Relaxed crystal structures

TlGaSe2 (I4/mcm), relaxed in HSEsol:
{"group": "I4/mcm", "cell": {"a": 7.982, "c": 6.382}, "sites": [["Tl", "4a", 0, 0, 0.25], ["Ga", "4b", 0, 0.5, 0.25], ["Se", "8h", 0.1613, 0.6613, 0]]}

TlYSe2 (R-3m), relaxed in HSEsol:
{"group": "R-3m", "cell": {"a": 4.116, "c": 22.905}, "sites": [["Tl", "3a", 0, 0, 0], ["Y", "3b", 0, 0, 0.5], ["Se", "6c", 0, 0, 0.2355]]}

TlBSe3 (Cc), relaxed in HSEsol:
{"group": "Cc", "cell": {"a": 7.255, "b": 12.041, "c": 6.144, "beta": 117.31}, "sites": [["Tl", "4a", 0.465, 0.1719, 0.8985], ["B", "4a", -0.0024, 0.0236, -0.0027], ["Se", "4a", 0.1736, 0.0529, 0.3612], ["Se", "4a", 0.7346, 0.9357, 0.9378], ["Se", "4a", 0.8832, 0.8332, 0.3038]]}

TlTaSe3 (Cmc21), relaxed in HSEsol:
{"group": "Cmc2_1", "cell": {"a": 7.145, "b": 12.216, "c": 6.028}, "sites": [["Tl", "4a", 0, 0.3501, 0.77], ["Ta", "4a", 0, -0.0276, 0.0386], ["Se", "4a", 0, 0.1632, 0.232], ["Se", "8b", 0.2499, -0.0899, 0.2761]]}

TlScSe2 (R-3m), relaxed in HSEsol:
{"group": "R-3m", "cell": {"a": 3.908, "c": 22.841}, "sites": [["Tl", "3a", 0, 0, 0], ["Sc", "3b", 0, 0, 0.5], ["Se", "6c", 0, 0, 0.2319]]}

TlLaSe2 (R-3m), relaxed in HSEsol:
{"group": "R-3m", "cell": {"a": 4.357, "c": 22.712}, "sites": [["Tl", "3a", 0, 0, 0], ["La", "3b", 0, 0, 0.5], ["Se", "6c", 0, 0, 0.2383]]}

TlLaSe2 (P63/mmc), relaxed in HSEsol:
{"group": "P6_3/mmc", "cell": {"a": 4.35, "c": 15.231}, "sites": [["Tl", "2d", "1/3", "2/3", 0.75], ["La", "2a", 0, 0, 0], ["Se", "4f", "1/3", "2/3", 0.1069]]}

TlAuSe2 (Pmmm), relaxed in HSEsol:
{"group": "Pmmm", "cell": {"a": 3.639, "b": 4.41, "c": 6.86}, "sites": [["Tl", "1a", 0, 0, 0], ["Au", "1g", 0, 0.5, 0.5], ["Se", "2t", 0.5, 0.5, 0.2587]]}

TlLaSe2 (P63/mmc), relaxed in HSEsol:
{"group": "P6_3/mmc", "cell": {"a": 4.341, "c": 15.486}, "sites": [["Tl", "2b", 0, 0, 0.25], ["La", "2a", 0, 0, 0], ["Se", "4f", "1/3", "2/3", 0.1061]]}

TlAlSe2 (I-4m2), relaxed in HSEsol:
{"group": "I-4m2", "cell": {"a": 3.811, "c": 13.961}, "sites": [["Tl", "2a", 0, 0, 0], ["Al", "2c", 0, 0.5, 0.25], ["Se", "4e", 0, 0, 0.3546]]}

TlLaSe2 (I41/amd), relaxed in HSEsol:
{"group": "I4_1/amd", "origin": 1, "cell": {"a": 6.142, "c": 12.741}, "sites": [["La", "4a", 0, 0, 0], ["Tl", "4b", 0, 0, 0.5], ["Se", "8e", 0, 0, 0.2323]]}

TlLaSe2 (Pmmn), relaxed in HSEsol:
{"group": "Pmmn", "origin": 2, "cell": {"a": 4.337, "b": 6.159, "c": 9.226}, "sites": [["La", "2a", 0.25, 0.25, 0.6303], ["Tl", "2a", 0.25, 0.25, 0.1122], ["Se", "2b", 0.25, 0.75, 0.159], ["Se", "2b", 0.25, 0.75, 0.601]]}
